Relaxed structures: R-3m Bi2Se3(0001) on R-3m KNdTe2(0001)

8 cells of Bi2Se3(0001) on 6 of KNdTe2(0001), with [1-210] along [1-100]; the film is strained by −4.0% and −4.0% in the plane and +4.0% along its normal. The learned potential PET-MAD placed the film on the substrate, for up to three pairs of terminations. DFT then relaxed up to 6 Å on each side of the interface, with the rest of the substrate held and the rest of the film rigid, and the same atoms of each slab alone.

The interface (48 Bi, 18 K, 18 Nd, 72 Se and 36 Te atoms), relaxed in r2SCAN+rVV10:
192
Lattice="-6.8934 -3.9799 0 6.8934 -11.9398 0 0 0 69.12" pbc="T T F"
K 2.275 -11.956 7.443
K -0.023 -7.976 7.443
K -2.321 -3.996 7.443
Te -0.024 -13.282 9.394
Te -2.321 -9.302 9.394
Te 2.321 -9.275 9.37
Te -4.619 -5.322 9.394
Te 0.023 -5.295 9.37
Te -2.275 -1.315 9.37
Nd -0.019 -10.626 11.207
Nd 4.612 -10.608 11.202
Nd -2.317 -6.646 11.207
Nd 2.315 -6.628 11.202
Nd -4.615 -2.666 11.207
Nd 0.017 -2.648 11.202
Te 2.298 -11.94 13.017
Te 0 -7.96 13.017
Te 4.596 -7.96 13.017
Te -2.298 -3.98 13.017
Te 2.298 -3.98 13.017
Te 0 0 13.017
K 0 -13.266 15.303
K -2.298 -9.287 15.303
K 2.298 -9.287 15.303
K -4.596 -5.307 15.303
K 0 -5.307 15.303
K -2.298 -1.327 15.303
Te 0 -10.613 17.589
Te 4.596 -10.613 17.589
Te -2.298 -6.633 17.589
Te 2.298 -6.633 17.589
Te -4.596 -2.653 17.589
Te 0 -2.653 17.589
Nd 2.298 -11.94 19.361
Nd 0 -7.96 19.361
Nd 4.596 -7.96 19.361
Nd -2.298 -3.98 19.361
Nd 2.298 -3.98 19.361
Nd 0 0 19.361
Te 0 -13.266 21.133
Te -2.298 -9.287 21.133
Te 2.298 -9.287 21.133
Te -4.596 -5.307 21.133
Te 0 -5.307 21.133
Te -2.298 -1.327 21.133
K 0 -10.613 23.419
K 4.596 -10.613 23.419
K -2.298 -6.633 23.419
K 2.298 -6.633 23.419
K -4.596 -2.653 23.419
K 0 -2.653 23.419
Te 2.298 -11.94 25.704
Te 0 -7.96 25.704
Te 4.596 -7.96 25.704
Te -2.298 -3.98 25.704
Te 2.298 -3.98 25.704
Te 0 0 25.704
Nd -0.009 -13.266 27.479
Nd -2.319 -9.287 27.498
Nd 2.311 -9.269 27.504
Nd -4.61 -5.328 27.491
Nd 0.011 -5.3 27.515
Nd -2.276 -1.323 27.497
Te -0.032 -10.602 29.246
Te 4.638 -10.59 29.238
Te -4.611 -2.689 29.227
Te -2.319 -6.637 29.267
Te 2.314 -6.622 29.269
Te 0.015 -2.643 29.269
K 2.315 -11.959 31.147
K -0.013 -7.928 31.383
K -2.313 -3.955 31.369
Se -1.226 -13.722 34.131
Se -1.227 -9.733 34.145
Se -4.674 -7.748 34.108
Se 2.21 -7.746 34.141
Se -1.231 -5.753 34.134
Se -4.676 -3.744 34.129
Se -1.249 -1.768 34.126
Se 2.201 -11.695 34.277
Bi -5.813 -5.777 35.746
Bi 1.044 -13.737 35.824
Bi -2.367 -11.749 35.768
Bi 4.548 -11.719 35.821
Bi -2.4 -7.752 35.783
Bi 1.083 -5.74 35.782
Bi -2.388 -3.749 35.806
Bi 1.04 -9.684 35.855
Se -0.073 -15.719 37.798
Se 3.368 -13.718 37.779
Se -0.089 -11.727 37.777
Se -3.528 -9.734 37.766
Se 3.37 -9.731 37.778
Se -0.095 -7.721 37.796
Se -3.538 -5.754 37.771
Se -0.077 -3.758 37.771
Bi -1.227 -13.72 39.808
Bi 2.22 -11.73 39.808
Bi -1.227 -9.74 39.808
Bi -4.673 -7.75 39.808
Bi 2.22 -7.75 39.808
Bi -1.227 -5.76 39.808
Bi -4.673 -3.77 39.808
Bi -1.227 -1.78 39.808
Se 1.07 -13.72 41.449
Se -2.377 -11.73 41.449
Se 4.517 -11.73 41.449
Se 1.07 -9.74 41.449
Se -2.377 -7.75 41.449
Se -5.823 -5.76 41.449
Se 1.07 -5.76 41.449
Se -2.377 -3.77 41.449
Se -0.076 -15.71 44.27
Se 3.371 -13.72 44.27
Se -0.076 -11.73 44.27
Se -3.522 -9.74 44.27
Se 3.371 -9.74 44.27
Se -0.076 -7.75 44.27
Se -3.522 -5.76 44.27
Se -0.076 -3.77 44.27
Bi -1.224 -13.72 45.91
Bi 2.223 -11.73 45.91
Bi -1.224 -9.74 45.91
Bi -4.67 -7.75 45.91
Bi 2.223 -7.75 45.91
Bi -1.224 -5.76 45.91
Bi -4.67 -3.77 45.91
Bi -1.224 -1.78 45.91
Se 1.071 -13.721 47.919
Se -2.375 -11.731 47.919
Se 4.518 -11.731 47.919
Se 1.071 -9.741 47.919
Se -2.375 -7.751 47.919
Se -5.822 -5.761 47.919
Se 1.071 -5.761 47.919
Se -2.375 -3.771 47.919
Bi -0.078 -15.71 49.928
Bi 3.369 -13.72 49.928
Bi -0.078 -11.73 49.928
Bi -3.524 -9.74 49.928
Bi 3.369 -9.74 49.928
Bi -0.078 -7.75 49.928
Bi -3.524 -5.76 49.928
Bi -0.078 -3.77 49.928
Se -1.228 -13.72 51.57
Se 2.219 -11.73 51.57
Se -1.228 -9.74 51.57
Se -4.674 -7.75 51.57
Se 2.219 -7.75 51.57
Se -1.228 -5.76 51.57
Se -4.674 -3.77 51.57
Se -1.228 -1.78 51.57
Se 1.073 -13.72 54.391
Se -2.373 -11.73 54.391
Se 4.52 -11.73 54.391
Se 1.073 -9.74 54.391
Se -2.373 -7.75 54.391
Se -5.82 -5.76 54.391
Se 1.073 -5.76 54.391
Se -2.373 -3.77 54.391
Bi -0.075 -15.71 56.031
Bi 3.372 -13.72 56.031
Bi -0.075 -11.73 56.031
Bi -3.521 -9.74 56.031
Bi 3.372 -9.74 56.031
Bi -0.075 -7.75 56.031
Bi -3.521 -5.76 56.031
Bi -0.075 -3.77 56.031
Se -1.222 -13.718 58.021
Se 2.225 -11.729 58.021
Se -1.222 -9.739 58.021
Se -4.669 -7.749 58.021
Se 2.225 -7.749 58.021
Se -1.222 -5.759 58.021
Se -4.669 -3.769 58.021
Se -1.222 -1.779 58.021
Bi 1.075 -13.714 60.023
Bi -2.372 -11.725 60.023
Bi 4.522 -11.725 60.023
Bi 1.075 -9.735 60.023
Bi -2.372 -7.745 60.023
Bi -5.818 -5.755 60.023
Bi 1.075 -5.755 60.023
Bi -2.372 -3.765 60.023
Se -0.074 -15.704 61.65
Se 3.373 -13.714 61.65
Se -0.074 -11.724 61.65
Se -3.52 -9.734 61.65
Se 3.373 -9.734 61.65
Se -0.074 -7.744 61.65
Se -3.52 -5.754 61.65
Se -0.074 -3.764 61.65

The strained slab of R-3m Bi2Se3(0001) alone (48 Bi and 72 Se atoms), relaxed in r2SCAN+rVV10:
120
Lattice="-6.8934 -3.9799 0 6.8934 -11.9398 0 0 0 40.96" pbc="T T F"
Se -1.232 -13.707 6.75
Se 2.212 -11.716 6.749
Se -1.234 -9.726 6.747
Se -4.681 -7.736 6.749
Se 2.211 -7.736 6.748
Se -1.234 -5.747 6.749
Se -4.681 -3.758 6.748
Se -1.234 -1.767 6.749
Bi 1.064 -13.705 8.375
Bi -2.385 -11.714 8.374
Bi 4.509 -11.714 8.375
Bi 1.061 -9.724 8.374
Bi -2.384 -7.734 8.376
Bi -5.83 -5.744 8.375
Bi 1.062 -5.745 8.375
Bi -2.385 -3.755 8.376
Se -0.084 -15.695 10.38
Se 3.363 -13.705 10.38
Se -0.083 -11.715 10.38
Se -3.53 -9.726 10.38
Se 3.363 -9.724 10.379
Se -0.083 -7.736 10.381
Se -3.531 -5.745 10.38
Se -0.084 -3.755 10.379
Bi -1.235 -13.702 12.37
Bi 2.212 -11.712 12.37
Bi -1.235 -9.722 12.37
Bi -4.682 -7.732 12.37
Bi 2.211 -7.732 12.37
Bi -1.235 -5.742 12.37
Bi -4.682 -3.753 12.37
Bi -1.235 -1.762 12.37
Se 1.062 -13.702 14.012
Se -2.385 -11.712 14.012
Se 4.508 -11.712 14.012
Se 1.061 -9.722 14.012
Se -2.385 -7.732 14.012
Se -5.832 -5.742 14.012
Se 1.062 -5.742 14.012
Se -2.385 -3.752 14.012
Se -0.084 -15.692 16.833
Se 3.363 -13.702 16.833
Se -0.084 -11.712 16.833
Se -3.531 -9.722 16.833
Se 3.362 -9.722 16.833
Se -0.084 -7.732 16.833
Se -3.531 -5.742 16.833
Se -0.084 -3.752 16.833
Bi -1.232 -13.702 18.473
Bi 2.215 -11.712 18.473
Bi -1.232 -9.722 18.473
Bi -4.679 -7.732 18.473
Bi 2.215 -7.732 18.473
Bi -1.232 -5.742 18.473
Bi -4.679 -3.752 18.473
Bi -1.232 -1.762 18.473
Se 1.063 -13.703 20.482
Se -2.384 -11.713 20.482
Se 4.51 -11.713 20.482
Se 1.063 -9.723 20.482
Se -2.384 -7.734 20.482
Se -5.831 -5.744 20.482
Se 1.063 -5.744 20.482
Se -2.384 -3.754 20.482
Bi -0.086 -15.692 22.491
Bi 3.36 -13.702 22.491
Bi -0.086 -11.712 22.491
Bi -3.533 -9.722 22.491
Bi 3.36 -9.722 22.491
Bi -0.086 -7.732 22.491
Bi -3.533 -5.742 22.491
Bi -0.086 -3.752 22.491
Se -1.236 -13.702 24.133
Se 2.21 -11.712 24.133
Se -1.236 -9.722 24.133
Se -4.683 -7.732 24.133
Se 2.21 -7.732 24.133
Se -1.236 -5.742 24.133
Se -4.683 -3.752 24.133
Se -1.236 -1.762 24.133
Se 1.065 -13.702 26.954
Se -2.382 -11.712 26.954
Se 4.511 -11.712 26.954
Se 1.065 -9.722 26.954
Se -2.382 -7.732 26.954
Se -5.829 -5.742 26.954
Se 1.065 -5.742 26.954
Se -2.382 -3.752 26.954
Bi -0.083 -15.692 28.594
Bi 3.363 -13.702 28.594
Bi -0.083 -11.712 28.594
Bi -3.53 -9.722 28.594
Bi 3.363 -9.722 28.594
Bi -0.083 -7.732 28.594
Bi -3.53 -5.742 28.594
Bi -0.083 -3.752 28.594
Se -1.231 -13.701 30.584
Se 2.216 -11.711 30.584
Se -1.231 -9.721 30.584
Se -4.677 -7.731 30.584
Se 2.216 -7.731 30.584
Se -1.231 -5.741 30.584
Se -4.677 -3.751 30.584
Se -1.231 -1.761 30.584
Bi 1.067 -13.697 32.586
Bi -2.38 -11.707 32.586
Bi 4.513 -11.707 32.586
Bi 1.067 -9.717 32.586
Bi -2.38 -7.727 32.586
Bi -5.827 -5.737 32.586
Bi 1.067 -5.737 32.586
Bi -2.38 -3.747 32.586
Se -0.082 -15.686 34.213
Se 3.364 -13.696 34.213
Se -0.082 -11.706 34.213
Se -3.529 -9.716 34.213
Se 3.364 -9.716 34.213
Se -0.082 -7.726 34.213
Se -3.529 -5.736 34.213
Se -0.082 -3.746 34.213
